Relaxed surfaces of HfTaN (P-3m1)

Miller indices refer to the conventional cell with roughly a = 3.1 Å, c = 10.0 Å. A slab's termination, or an adsorbate's site, needn't be the most stable one. Unless it was free, the lattice is the bulk crystal's, which may come from another functional.

A (0001) slab (4 Hf, 4 N and 4 Ta atoms), relaxed in r2SCAN:
12
Lattice="3.1445 0 0 -1.5723 2.7232 0 0 0 32.4823" pbc="T T F"
Hf 0 1.815 7.552
N 0 0 8.856
Ta 1.572 0.908 10.045
Ta 0 1.815 12.415
N 0 0 13.633
Hf 1.572 0.908 14.966
Hf 0 1.815 17.516
N 0 0 18.849
Ta 1.572 0.908 20.068
Ta 0 1.815 22.437
N 0 0 23.626
Hf 1.572 0.908 24.93

A (0001) slab with N2Ta2 beyond the crystal's formula (6 Hf, 8 N and 8 Ta atoms), relaxed in r2SCAN:
22
Lattice="3.1445 0 0 0 5.4465 0 0 0 32.4823" pbc="T T F"
Hf 1.572 4.349 7.699
N 0 5.386 8.78
N 1.572 2.737 8.906
Ta 1.572 0.902 9.942
Ta 0 3.563 10.117
Ta 0 1.819 12.41
Ta 1.572 4.551 12.419
N 1.572 2.722 13.629
N 0 5.445 13.634
Hf 1.572 0.909 14.959
Hf 0 3.629 14.962
Hf 0 1.817 17.521
Hf 1.572 4.538 17.523
N 0 0.002 18.848
N 1.572 2.725 18.853
Ta 1.572 0.895 20.063
Ta 0 3.628 20.072
Ta 0 1.883 22.366
Ta 1.572 4.544 22.541
N 1.572 2.709 23.576
N 0 0.061 23.702
Hf 1.572 1.097 24.784
